Relaxed structures from a DFT study of the intrinsic stacking fault on (111) in a random diamond-cubic Si0.917Ge0.083 alloy

They can include metastable forms and reference structures, such as a clean host or a free molecule. Learned potentials proposed many of the starting structures, and made any amorphous part.

The alloy (Ge12Si132), relaxed in r2SCAN:
144
Lattice="11.5849 -6.6885 0 0 13.3771 0 -1.9308 1.1148 18.9585" pbc="T T T"
Si 5.786 -1.107 0.384
Si 9.622 -1.123 0.411
Ge 0.004 2.231 0.404
Si 3.873 2.232 0.396
Si 7.726 2.232 0.4
Si 1.961 5.563 0.38
Si 5.803 5.572 0.403
Si 9.652 5.568 0.401
Si -0.004 8.949 0.404
Si 3.85 8.915 0.4
Si 7.721 8.908 0.387
Si 1.933 12.259 0.399
Si 7.759 -4.48 2.758
Si 5.794 -1.078 2.758
Si 9.64 -1.117 2.786
Si 0.004 2.22 2.816
Si 3.864 2.232 2.775
Si 7.724 2.236 2.78
Ge 1.928 5.569 2.787
Si 5.804 5.576 2.781
Si 9.656 5.568 2.78
Si -0.016 8.927 2.778
Si 3.832 8.907 2.771
Si 1.929 12.261 2.778
Ge 5.801 -3.342 3.535
Si 9.66 -3.346 3.575
Si 3.861 0.006 3.559
Si 7.72 0.009 3.574
Si 1.936 3.315 3.59
Si 5.793 3.348 3.566
Si 9.648 3.348 3.576
Si -0.033 6.705 3.576
Si 3.888 6.698 3.583
Si 7.734 6.683 3.574
Si 1.915 10.031 3.564
Si -0.004 13.365 3.574
Si 9.666 -3.349 5.932
Si 3.861 0.037 5.916
Si 7.725 0.008 5.937
Si 1.934 3.349 5.941
Si 9.647 3.343 5.937
Si 5.798 3.353 5.924
Si -0.01 6.687 5.934
Si 3.864 6.686 5.94
Si 7.734 6.679 5.937
Si 1.89 10.016 5.917
Si -0.002 13.369 5.931
Ge 5.822 -3.361 5.966
Si 9.659 -5.576 6.721
Si 7.769 -2.212 6.736
Si 1.925 1.121 6.693
Si 5.795 1.131 6.712
Si 9.653 1.118 6.726
Si 0.002 4.458 6.715
Si 3.868 4.455 6.716
Si 7.726 4.456 6.722
Si 1.924 7.797 6.711
Si 5.802 7.759 6.747
Si -0.014 11.143 6.723
Ge 3.82 11.165 6.735
Si 7.759 -2.242 9.084
Ge 1.933 1.112 9.088
Si 9.651 1.115 9.088
Si 5.799 1.153 9.069
Si -0.002 4.462 9.077
Si 3.872 4.471 9.075
Si 7.727 4.464 9.084
Si 1.922 7.801 9.071
Si 5.797 7.796 9.102
Si 9.656 7.799 9.082
Si -0.01 11.135 9.085
Si 3.828 11.127 9.121
Si 1.932 5.572 9.834
Ge 5.795 -1.108 9.866
Si 9.662 -1.11 9.879
Si -0.025 2.246 9.884
Si 7.729 2.24 9.872
Si 3.885 2.257 9.878
Si 5.799 5.572 9.879
Si 9.655 5.574 9.87
Si -0.005 8.911 9.873
Si 3.852 8.897 9.874
Si 7.731 8.911 9.87
Si 1.909 12.232 9.894
Si 7.752 -4.473 12.228
Si 9.644 -1.115 12.238
Si -0.004 2.226 12.243
Si 3.87 2.235 12.235
Si 7.723 2.238 12.234
Ge 1.929 5.569 12.231
Si 5.804 5.571 12.237
Si 9.657 5.574 12.232
Si -0.01 8.923 12.237
Si 3.836 8.903 12.231
Si 1.92 12.259 12.243
Si 5.795 -1.083 12.253
Ge 5.794 -3.345 13.029
Si 9.659 -3.343 13.033
Si 3.855 0.005 12.995
Si 7.723 0.013 13.024
Si 1.933 3.312 13.03
Si 5.796 3.346 13.032
Si 9.65 3.352 13.017
Si -0.029 6.701 13.024
Si 3.89 6.691 13.03
Si 7.733 6.684 13.021
Si 1.922 10.032 13.025
Si -0.005 13.375 13.027
Si 9.647 -3.349 15.394
Si -0.01 0.005 15.387
Ge 3.861 0.007 15.39
Si 7.722 0.002 15.381
Si 1.93 3.347 15.386
Si 5.804 3.349 15.391
Si 9.655 3.35 15.377
Si -0.028 6.674 15.372
Si 3.897 6.671 15.381
Si 7.73 6.686 15.383
Si 5.793 10.022 15.424
Si 1.928 10.057 15.381
Si 9.647 1.119 16.142
Si 7.721 -2.223 16.18
Si 1.899 1.131 16.193
Si 5.821 1.133 16.189
Si -0.005 4.455 16.167
Si 3.868 4.451 16.18
Si 7.729 4.463 16.179
Ge 1.933 7.797 16.173
Si 5.807 7.791 16.187
Si 9.648 7.799 16.178
Si 3.86 11.125 16.202
Si -0.004 11.155 16.177
Si 0.033 4.467 18.541
Si 7.696 -2.217 18.553
Si 1.922 1.121 18.565
Si 5.787 1.123 18.563
Ge 9.65 1.116 18.551
Si 3.869 4.46 18.561
Si 7.718 4.462 18.559
Si 1.946 7.804 18.584
Si 5.798 7.796 18.562
Si 9.653 7.772 18.553
Si 3.852 11.144 18.578
Si 0 11.151 18.557

The alloy (Ge12Si132), relaxed in r2SCAN:
144
Lattice="11.5849 -6.6885 0 0 13.3771 0 0 -2.2295 18.958" pbc="T T T"
Si 7.721 -4.456 0.39
Si 11.58 -4.451 0.397
Ge 1.931 -1.112 0.405
Si 5.795 -1.111 0.391
Si 9.629 -1.129 0.413
Si 3.869 2.235 0.364
Si 7.727 2.234 0.397
Si 11.582 2.255 0.407
Si 1.952 5.552 0.41
Si 5.794 5.565 0.397
Si 9.656 5.573 0.388
Si 3.862 8.911 0.407
Si 11.576 -4.459 2.778
Si 7.725 -4.424 2.762
Si 1.933 -1.124 2.817
Si 5.794 -1.113 2.772
Si 9.65 -1.112 2.787
Ge 3.858 2.23 2.777
Si 7.733 2.235 2.776
Si 1.917 5.572 2.782
Si 5.768 5.56 2.769
Si 9.691 5.554 2.759
Si 0.001 8.918 2.782
Si 3.859 8.918 2.784
Ge 7.733 6.689 3.538
Si 5.792 -3.338 3.561
Si 9.653 -3.338 3.574
Si 0.006 0.001 3.573
Si 3.866 -0.026 3.583
Si 7.721 0.006 3.566
Si 11.579 0.004 3.568
Si 9.662 3.34 3.574
Si 1.899 3.357 3.585
Si 5.818 3.353 3.583
Si 3.848 6.684 3.562
Si 1.926 10.022 3.578
Si 5.792 -3.305 5.917
Si 9.657 -3.337 5.937
Si 0.012 -0.003 5.931
Si 3.864 0.006 5.937
Si 7.726 0.011 5.924
Si 11.579 -0.001 5.931
Si 1.921 3.34 5.94
Si 5.793 3.341 5.94
Si 9.663 3.336 5.937
Si 3.822 6.672 5.916
Si 1.928 10.027 5.934
Ge 7.753 6.672 5.968
Si 9.699 -5.556 6.737
Si 3.855 -2.22 6.692
Si 7.726 -2.212 6.711
Si 1.932 1.113 6.718
Si 5.797 1.113 6.718
Si 9.656 1.112 6.72
Si 7.73 4.415 6.747
Si -0.001 4.465 6.724
Si 3.854 4.455 6.712
Si 1.916 7.8 6.721
Ge 5.75 7.822 6.736
Si 0.003 11.148 6.721
Si 9.69 -5.586 9.084
Ge 3.864 -2.231 9.088
Si 7.73 -2.19 9.068
Si 11.582 -2.228 9.086
Si 1.929 1.117 9.08
Si 5.802 1.127 9.076
Si 9.658 1.12 9.083
Si 3.854 4.457 9.072
Si 7.727 4.452 9.102
Si 1.92 7.791 9.084
Si 5.759 7.783 9.121
Si 0.001 11.144 9.082
Si 3.863 2.228 9.836
Ge 7.728 -4.453 9.865
Si 1.906 -1.101 9.885
Si 5.817 -1.087 9.879
Si 9.661 -1.105 9.871
Si 0.009 2.235 9.877
Si 7.73 2.227 9.88
Si 1.926 5.566 9.872
Si 5.784 5.553 9.874
Si 9.661 5.566 9.869
Si 0.001 8.918 9.871
Si 3.84 8.887 9.894
Si 11.575 -4.459 12.236
Si 1.927 -1.121 12.244
Si 5.801 -1.11 12.235
Si 9.654 -1.109 12.233
Ge 3.861 2.225 12.233
Si 7.735 2.225 12.238
Si 1.921 5.577 12.235
Si 5.769 5.559 12.231
Si 9.683 5.558 12.226
Si 0.003 8.917 12.234
Si 3.851 8.913 12.244
Si 7.729 -4.429 12.251
Si 5.788 -3.34 12.99
Si 9.655 -3.332 13.027
Si 0.005 0.002 13.026
Si 3.862 -0.032 13.031
Si 7.728 0 13.03
Si 11.581 0.006 13.016
Si 5.821 3.348 13.032
Si 9.663 3.339 13.023
Si 1.902 3.356 13.025
Si 3.854 6.685 13.023
Ge 7.726 6.687 13.031
Si 1.925 10.03 13.031
Si 11.576 -6.689 15.385
Ge 5.795 -3.338 15.383
Si 9.655 -3.343 15.385
Si 3.858 0.004 15.388
Si 7.736 0.002 15.389
Si 1.902 3.329 15.373
Si 5.826 3.33 15.384
Si 9.66 3.344 15.386
Si 0.002 6.692 15.375
Si 3.859 6.71 15.379
Si 7.726 6.678 15.427
Si 1.92 10.038 15.393
Si 11.58 -2.227 16.148
Si 9.655 -5.569 16.186
Si 3.836 -2.214 16.185
Si 7.752 -2.213 16.193
Si 1.919 1.112 16.171
Si 5.801 1.107 16.172
Si 9.662 1.118 16.175
Si 7.736 4.448 16.198
Ge 3.859 4.451 16.18
Si 11.577 4.464 16.174
Si 1.928 7.806 16.175
Si 5.79 7.782 16.194
Si 5.8 1.116 18.549
Si 11.56 4.478 18.548
Si 9.649 -5.572 18.562
Si 3.883 -2.215 18.551
Si 7.725 -2.226 18.568
Ge 11.583 -2.232 18.558
Si 1.931 1.108 18.551
Si 9.654 1.12 18.554
Si 3.867 4.452 18.593
Si 7.721 4.455 18.576
Si 1.934 7.778 18.552
Si 5.786 7.802 18.567

The alloy (Ge12Si132), relaxed in r2SCAN:
144
Lattice="11.5849 -6.6885 0 0 13.3771 0 1.9308 1.1148 18.9581" pbc="T T T"
Si 11.587 -4.462 0.386
Si 5.791 -1.123 0.392
Si 9.628 -1.12 0.403
Ge 3.867 2.228 0.403
Si 7.734 2.236 0.397
Si 11.586 2.264 0.408
Si 1.95 5.561 0.412
Si 5.805 5.576 0.371
Si 9.657 5.581 0.399
Si 3.854 8.916 0.404
Si 7.714 8.909 0.391
Si 1.926 12.257 0.4
Si 11.622 -4.479 2.758
Si 5.791 -1.116 2.773
Si 9.653 -1.081 2.769
Si 3.866 2.221 2.815
Si 7.726 2.232 2.775
Si 11.585 2.24 2.783
Si 1.923 5.57 2.787
Ge 5.791 5.571 2.782
Si 9.664 5.579 2.777
Si 3.844 8.923 2.78
Si 7.697 8.905 2.764
Si 1.931 12.257 2.779
Ge 9.662 -3.345 3.538
Si 3.858 -0.012 3.571
Si 7.72 0.006 3.562
Si 11.583 0.01 3.568
Si 1.938 3.342 3.577
Si 5.798 3.317 3.587
Si 9.653 3.351 3.567
Si 3.831 6.703 3.582
Si 7.749 6.698 3.583
Si 11.594 6.684 3.573
Si 1.925 10.037 3.577
Si 5.778 10.029 3.559
Si 3.859 -0.008 5.929
Si 7.72 0.038 5.918
Si 11.587 0.009 5.933
Si 1.942 3.339 5.933
Si 5.794 3.35 5.94
Si 9.657 3.355 5.925
Si 3.853 6.686 5.939
Si 7.724 6.686 5.94
Si 11.594 6.679 5.937
Si 1.924 10.032 5.937
Si 5.752 10.016 5.913
Ge 9.683 -3.363 5.968
Ge 7.68 -2.213 6.735
Si 11.629 -2.212 6.734
Si 1.935 1.112 6.721
Si 5.784 1.122 6.693
Si 9.655 1.131 6.71
Si 3.862 4.457 6.718
Si 7.727 4.456 6.717
Si 11.586 4.456 6.722
Si 1.929 7.807 6.725
Si 5.785 7.798 6.712
Si 9.661 7.758 6.749
Si 3.848 11.143 6.721
Si 7.689 -2.25 9.121
Si 11.621 -2.242 9.083
Si 1.932 1.11 9.082
Ge 5.793 1.113 9.089
Si 9.66 1.154 9.067
Si 3.859 4.461 9.079
Si 7.732 4.471 9.076
Si 11.588 4.464 9.084
Si 1.927 7.803 9.087
Si 5.784 7.801 9.073
Si 9.658 7.795 9.103
Si 3.851 11.135 9.083
Si 5.794 5.573 9.836
Si 11.593 -4.466 9.868
Si 5.772 -1.145 9.894
Ge 9.659 -1.107 9.864
Si 3.837 2.245 9.886
Si 11.592 2.239 9.872
Si 7.747 2.258 9.879
Si 1.939 5.579 9.878
Si 9.661 5.572 9.88
Si 3.857 8.911 9.872
Si 7.715 8.898 9.874
Si 1.933 12.262 9.869
Si 11.615 -4.473 12.226
Si 5.783 -1.118 12.242
Si 3.858 2.225 12.245
Si 7.733 2.236 12.236
Si 11.587 2.236 12.235
Si 1.921 5.574 12.237
Ge 5.792 5.569 12.233
Si 9.667 5.571 12.238
Si 3.852 8.924 12.234
Si 7.7 8.905 12.232
Si 1.936 12.262 12.231
Si 9.66 -1.083 12.251
Ge 9.658 -3.344 13.029
Si 3.857 -0.002 13.027
Si 7.718 0.005 12.991
Si 11.586 0.012 13.03
Si 1.935 3.346 13.031
Si 5.793 3.311 13.035
Si 9.661 3.345 13.03
Si 3.832 6.701 13.021
Si 7.752 6.693 13.031
Si 11.596 6.684 13.02
Si 1.928 10.04 13.017
Si 5.783 10.031 13.024
Si 9.658 -3.353 15.424
Si 3.85 0.004 15.387
Ge 7.723 0.005 15.384
Si 11.585 0 15.39
Si 1.921 3.341 15.391
Si 5.788 3.345 15.394
Si 9.668 3.347 15.388
Si 3.832 6.675 15.369
Si 7.756 6.673 15.382
Si 11.594 6.687 15.382
Si 1.933 10.039 15.377
Si 5.788 10.056 15.379
Si 1.927 7.809 16.146
Si 7.721 -2.253 16.194
Si 11.584 -2.226 16.195
Si 1.926 1.115 16.178
Si 5.763 1.124 16.192
Si 9.679 1.132 16.19
Si 7.733 4.45 16.17
Si 3.85 4.459 16.169
Si 11.593 4.464 16.18
Ge 5.789 7.797 16.176
Si 9.67 7.793 16.184
Si 3.858 11.155 16.178
Si 3.843 4.47 18.545
Si 7.753 4.471 18.543
Si 7.716 -2.24 18.567
Si 11.577 -2.233 18.575
Si 1.932 1.113 18.556
Si 5.786 1.083 18.56
Si 9.647 1.12 18.563
Si 11.589 4.471 18.561
Ge 1.93 7.811 18.555
Si 5.797 7.8 18.587
Si 9.662 7.802 18.557
Si 3.862 11.15 18.559

The alloy (Ge12Si132), relaxed in r2SCAN:
144
Lattice="11.5849 -6.6885 0 0 13.3771 0 0 -2.2295 18.9585" pbc="T T T"
Si 3.864 4.462 0.343
Si 9.652 -5.575 0.369
Si 3.866 -2.23 0.379
Si 7.727 -2.23 0.374
Ge 1.929 1.114 0.38
Si 5.796 1.115 0.374
Si 9.63 1.133 0.392
Si 0 4.438 0.391
Si 7.72 4.449 0.37
Si 11.579 4.453 0.375
Si 1.953 7.825 0.392
Si 5.794 7.806 0.382
Si 9.687 -5.557 2.742
Si 7.732 4.417 2.743
Si 3.856 -2.221 2.758
Si 7.727 -2.228 2.753
Si 11.581 -2.232 2.767
Si 1.929 1.111 2.791
Si 5.795 1.104 2.755
Si 9.654 1.114 2.765
Ge 3.861 4.453 2.754
Si 11.582 4.459 2.755
Si 1.92 7.817 2.763
Si 5.766 7.829 2.754
Si 5.792 -3.326 3.545
Si 7.726 -0.003 3.549
Ge 7.727 6.683 3.522
Si 9.653 -3.341 3.556
Si 0.003 -0.007 3.555
Si 3.864 0.004 3.556
Si 1.903 3.33 3.576
Si 5.818 3.32 3.564
Si 9.663 3.337 3.559
Si -0.001 6.687 3.552
Si 3.848 6.719 3.555
Si 1.926 10.041 3.552
Si 5.791 -3.304 5.92
Si 9.657 -3.338 5.937
Si 0.012 -0.005 5.932
Si 3.863 0.01 5.933
Si 7.728 0.007 5.926
Si 11.58 -0.002 5.933
Si 1.923 3.339 5.948
Si 5.793 3.334 5.939
Si 9.663 3.334 5.939
Si 3.821 6.677 5.923
Si 1.927 10.033 5.929
Ge 7.751 6.67 5.969
Si 9.699 -5.558 6.739
Si 3.854 -2.217 6.695
Si 7.727 -2.214 6.718
Si 1.932 1.111 6.727
Si 5.797 1.108 6.724
Si 9.656 1.11 6.726
Si -0.001 4.463 6.731
Si 3.857 4.454 6.716
Si 1.915 7.805 6.725
Ge 5.751 7.823 6.746
Si 0.002 11.147 6.728
Si 7.729 4.412 6.751
Si 9.69 -5.587 9.088
Ge 3.863 -2.228 9.09
Si 7.731 -2.191 9.075
Si 11.582 -2.229 9.092
Si 1.928 1.116 9.087
Si 5.801 1.125 9.082
Si 9.658 1.12 9.089
Si 3.855 4.457 9.077
Si 7.726 4.451 9.105
Si 1.919 7.794 9.087
Si 5.76 7.784 9.13
Si 0.001 11.144 9.088
Si 3.863 2.229 9.841
Ge 7.729 -4.451 9.872
Si 1.906 -1.1 9.891
Si 5.816 -1.087 9.884
Si 9.661 -1.104 9.878
Si 0.008 2.235 9.882
Si 7.729 2.227 9.884
Si 1.927 5.569 9.874
Si 5.784 5.554 9.88
Si 9.66 5.566 9.873
Si 0 8.92 9.877
Si 3.84 8.891 9.897
Si 11.575 -4.459 12.241
Si 1.927 -1.12 12.249
Si 5.801 -1.109 12.241
Si 9.655 -1.108 12.24
Ge 3.861 2.225 12.239
Si 7.735 2.225 12.242
Si 1.922 5.581 12.238
Si 5.769 5.56 12.238
Si 9.682 5.559 12.231
Si 0.003 8.918 12.239
Si 3.852 8.917 12.246
Si 7.729 -4.429 12.259
Si 5.788 -3.34 12.998
Si 9.655 -3.333 13.033
Si 0.004 0 13.033
Si 3.861 -0.034 13.038
Si 7.728 -0.001 13.035
Si 11.582 0.007 13.022
Si 5.821 3.347 13.038
Si 9.662 3.339 13.028
Si 1.901 3.358 13.026
Si 3.853 6.689 13.027
Ge 7.726 6.686 13.038
Si 1.926 10.03 13.035
Si 11.575 -6.694 15.393
Ge 5.795 -3.339 15.392
Si 9.656 -3.344 15.391
Si 3.856 0.001 15.396
Si 7.736 0.001 15.394
Si 1.902 3.331 15.373
Si 5.825 3.328 15.391
Si 9.657 3.341 15.39
Si 0.004 6.693 15.382
Si 3.859 6.713 15.382
Si 7.726 6.676 15.435
Si 1.921 10.037 15.396
Si 11.581 -2.225 16.149
Si 9.655 -5.57 16.187
Si 3.836 -2.217 16.192
Si 7.752 -2.213 16.193
Si 1.917 1.114 16.167
Si 5.799 1.103 16.172
Si 9.661 1.116 16.177
Si 7.735 4.447 16.2
Ge 3.859 4.456 16.174
Si 11.576 4.456 16.175
Si 1.929 7.81 16.18
Si 5.793 7.782 16.197
Si 9.657 -5.577 18.545
Si 3.885 -2.243 18.541
Si 1.929 1.141 18.524
Si 5.793 1.11 18.531
Si 9.65 1.115 18.538
Si 11.559 4.442 18.53
Ge -0.001 4.466 18.543
Si 1.935 7.812 18.543
Si 7.726 -2.227 18.55
Si 3.868 4.468 18.567
Si 7.72 4.452 18.561
Si 5.793 7.8 18.551

The alloy (Ge12Si132), relaxed in r2SCAN:
144
Lattice="11.5849 -6.6885 0 0 13.3771 0 1.9308 1.1148 18.9587" pbc="T T T"
Si 3.865 4.463 0.343
Si 7.718 -2.226 0.37
Si 11.591 -2.247 0.38
Ge 1.926 1.113 0.379
Si 5.793 1.117 0.374
Si 9.631 1.133 0.391
Si 7.719 4.457 0.379
Si 11.581 4.451 0.376
Si 1.957 7.825 0.396
Si 5.802 7.801 0.386
Si 9.645 7.787 0.369
Si 3.865 11.145 0.376
Si 7.691 -2.211 2.746
Si 11.612 -2.216 2.748
Si 9.653 7.762 2.742
Si 1.921 1.108 2.792
Si 5.791 1.113 2.755
Si 9.655 1.119 2.763
Ge 3.866 4.458 2.754
Si 7.73 4.453 2.758
Si 11.587 4.455 2.756
Si 1.934 7.82 2.77
Si 5.799 7.809 2.762
Si 3.851 11.15 2.754
Ge 9.651 -3.35 3.52
Si 7.722 0.008 3.546
Si 5.779 10.038 3.544
Si 3.861 -0.001 3.554
Si 11.592 0.006 3.552
Si 1.914 3.33 3.571
Si 5.821 3.33 3.561
Si 9.661 3.347 3.551
Si 3.864 6.72 3.566
Si 7.721 6.68 3.556
Si 11.581 6.673 3.562
Si 1.928 10.042 3.56
Si 3.861 -0.003 5.93
Si 7.721 0.037 5.92
Si 11.591 0.007 5.934
Si 1.943 3.341 5.94
Si 5.796 3.351 5.934
Si 9.66 3.353 5.928
Si 3.859 6.689 5.941
Si 7.72 6.681 5.936
Si 11.59 6.675 5.942
Si 1.925 10.035 5.938
Si 5.752 10.018 5.916
Ge 9.681 -3.363 5.968
Ge 7.68 -2.212 6.745
Si 11.628 -2.212 6.741
Si 1.933 1.112 6.726
Si 5.786 1.125 6.697
Si 9.658 1.13 6.716
Si 3.866 4.459 6.721
Si 7.728 4.454 6.723
Si 11.586 4.454 6.733
Si 1.933 7.809 6.729
Si 5.788 7.8 6.721
Si 9.656 7.756 6.749
Si 3.849 11.147 6.726
Si 7.69 -2.25 9.13
Si 11.619 -2.242 9.089
Si 1.931 1.109 9.087
Ge 5.794 1.115 9.092
Si 9.662 1.152 9.073
Si 3.86 4.462 9.083
Si 7.732 4.47 9.081
Si 11.588 4.463 9.093
Si 1.928 7.803 9.09
Si 5.785 7.802 9.08
Si 9.655 7.795 9.104
Si 3.851 11.137 9.088
Si 5.793 5.572 9.841
Si 11.59 -4.468 9.871
Si 5.77 -1.143 9.898
Ge 9.658 -1.108 9.873
Si 3.835 2.245 9.889
Si 11.592 2.237 9.879
Si 7.747 2.257 9.883
Si 1.938 5.578 9.881
Si 9.659 5.571 9.884
Si 3.857 8.912 9.876
Si 7.714 8.897 9.882
Si 1.932 12.262 9.877
Si 11.613 -4.475 12.229
Si 5.783 -1.117 12.247
Si 3.857 2.225 12.248
Si 7.732 2.234 12.24
Si 11.586 2.234 12.241
Si 1.92 5.573 12.241
Ge 5.791 5.568 12.238
Si 9.665 5.569 12.242
Si 3.851 8.924 12.239
Si 7.7 8.904 12.239
Si 1.934 12.262 12.238
Si 9.659 -1.084 12.259
Ge 9.659 -3.345 13.038
Si 3.857 -0.001 13.034
Si 7.719 0.005 12.999
Si 11.586 0.011 13.037
Si 1.934 3.345 13.033
Si 5.793 3.311 13.037
Si 9.66 3.345 13.035
Si 3.833 6.703 13.026
Si 7.751 6.692 13.037
Si 11.593 6.683 13.025
Si 1.928 10.041 13.022
Si 5.784 10.033 13.026
Si 9.659 -3.355 15.434
Si 3.853 0.005 15.396
Ge 7.727 0.006 15.394
Si 11.588 0 15.396
Si 1.921 3.34 15.395
Si 5.79 3.346 15.395
Si 9.667 3.348 15.394
Si 3.834 6.677 15.374
Si 7.754 6.672 15.388
Si 11.589 6.686 15.388
Si 1.933 10.04 15.383
Si 5.79 10.058 15.381
Si 1.928 7.81 16.148
Si 7.722 -2.253 16.196
Si 11.586 -2.227 16.197
Si 1.922 1.112 16.174
Si 5.767 1.128 16.192
Si 9.683 1.133 16.193
Si 7.731 4.449 16.175
Si 3.85 4.458 16.164
Si 11.591 4.463 16.181
Ge 5.791 7.801 16.175
Si 9.664 7.791 16.191
Si 3.86 11.154 16.179
Si 1.903 1.094 18.529
Si 5.814 1.101 18.542
Si 9.655 1.12 18.548
Si 3.863 4.483 18.519
Si 7.726 4.457 18.535
Si 11.579 4.462 18.544
Ge 1.933 7.814 18.54
Si 9.649 7.793 18.547
Si 3.866 11.155 18.541
Si 7.721 -2.237 18.551
Si 11.585 -2.236 18.558
Si 5.802 7.813 18.57

The alloy (Ge12Si132), relaxed in r2SCAN:
144
Lattice="11.5849 -6.6885 0 0 13.3771 0 -1.9308 1.1148 18.9585" pbc="T T T"
Si 3.864 4.461 0.344
Si 3.861 -2.229 0.374
Si 7.734 -2.225 0.366
Ge 1.926 1.114 0.381
Si 5.797 1.115 0.373
Si 9.631 1.135 0.394
Si 0 4.438 0.388
Si 7.721 4.457 0.379
Si 1.958 7.823 0.393
Si 5.802 7.793 0.378
Si 9.643 7.797 0.377
Si -0.008 11.141 0.373
Si 3.829 -2.209 2.749
Si 7.759 -2.21 2.739
Si 5.8 7.771 2.748
Si 1.918 1.114 2.793
Si 5.8 1.108 2.753
Si 9.656 1.122 2.768
Si -0.002 4.456 2.762
Ge 3.859 4.452 2.755
Si 7.733 4.452 2.759
Si 1.931 7.814 2.766
Si 9.65 7.801 2.757
Si -0.01 11.148 2.752
Ge 5.798 -3.34 3.52
Si 9.658 -3.348 3.55
Si 1.914 10.041 3.548
Si 3.861 0.011 3.551
Si 7.731 0.003 3.556
Si 1.902 3.334 3.572
Si 5.822 3.328 3.558
Si 9.658 3.345 3.559
Si 0.001 6.688 3.551
Si 3.861 6.713 3.565
Si 7.727 6.678 3.558
Si -0.012 13.369 3.554
Si 9.668 -3.348 5.927
Si 3.862 0.038 5.924
Si 7.728 0.006 5.937
Si 5.801 3.349 5.931
Si 9.649 3.344 5.938
Si 1.925 3.354 5.942
Si -0.004 6.684 5.932
Si 3.859 6.687 5.94
Si 7.731 6.676 5.939
Si 1.889 10.02 5.919
Si -0.007 13.372 5.931
Ge 5.821 -3.36 5.967
Si 9.655 -5.574 6.726
Si 7.77 -2.214 6.738
Si 1.921 1.124 6.696
Si 5.798 1.128 6.722
Si 9.658 1.117 6.726
Si -0.002 4.459 6.728
Si 3.865 4.455 6.716
Si 7.727 4.454 6.731
Si 1.923 7.801 6.721
Si 5.798 7.759 6.748
Si -0.015 11.147 6.729
Ge 3.819 11.166 6.747
Si 7.76 -2.243 9.087
Ge 1.932 1.114 9.091
Si 9.653 1.114 9.089
Si 5.801 1.151 9.077
Si -0.004 4.463 9.087
Si 3.871 4.47 9.076
Si 7.729 4.463 9.092
Si 1.922 7.802 9.08
Si 5.795 7.796 9.103
Si 9.655 7.8 9.086
Si -0.01 11.136 9.09
Si 3.829 11.127 9.131
Si 1.933 5.572 9.84
Ge 5.799 -1.11 9.873
Si 9.661 -1.11 9.884
Si -0.025 2.244 9.889
Si 7.733 2.237 9.877
Si 3.886 2.257 9.882
Si 5.799 5.571 9.881
Si 9.657 5.575 9.877
Si -0.004 8.912 9.879
Si 3.854 8.896 9.881
Si 7.73 8.91 9.872
Si 1.91 12.234 9.9
Si 7.752 -4.474 12.23
Si 9.644 -1.115 12.242
Si -0.003 2.224 12.248
Si 3.87 2.234 12.24
Si 7.726 2.235 12.24
Ge 1.93 5.569 12.237
Si 5.804 5.57 12.239
Si 9.659 5.574 12.238
Si -0.009 8.925 12.241
Si 3.838 8.903 12.238
Si 1.921 12.26 12.249
Si 5.799 -1.085 12.259
Ge 5.795 -3.346 13.038
Si 9.658 -3.343 13.032
Si 3.857 0.004 12.999
Si 7.724 0.012 13.035
Si 1.931 3.312 13.038
Si 5.797 3.345 13.032
Si 9.65 3.352 13.023
Si -0.03 6.702 13.026
Si 3.89 6.692 13.036
Si 7.731 6.683 13.024
Si 1.923 10.034 13.029
Si -0.006 13.376 13.037
Si 9.644 -3.349 15.392
Si -0.012 0.006 15.399
Ge 3.864 0.005 15.395
Si 7.725 0.001 15.394
Si 1.926 3.348 15.396
Si 5.804 3.348 15.391
Si 9.655 3.351 15.384
Si -0.03 6.677 15.374
Si 3.893 6.672 15.388
Si 7.727 6.685 15.386
Si 5.794 10.022 15.434
Si 1.928 10.059 15.385
Si 7.726 -2.228 16.187
Si 1.905 1.129 16.192
Si 5.821 1.134 16.19
Si 9.65 1.12 16.151
Si 3.87 4.449 16.175
Si -0.013 4.459 16.166
Si 7.728 4.462 16.179
Ge 1.928 7.8 16.172
Si 5.805 7.79 16.19
Si 9.643 7.802 16.177
Si 3.862 11.125 16.204
Si -0.004 11.154 16.179
Si 7.728 -2.236 18.545
Si 1.953 1.104 18.54
Si 5.797 1.121 18.545
Ge 9.654 1.123 18.545
Si -0.002 4.484 18.523
Si 3.865 4.457 18.536
Si 7.716 4.462 18.542
Si 5.792 7.793 18.546
Si 9.623 7.787 18.534
Si 0.002 11.155 18.541
Si 1.939 7.81 18.565
Si 3.864 11.141 18.562
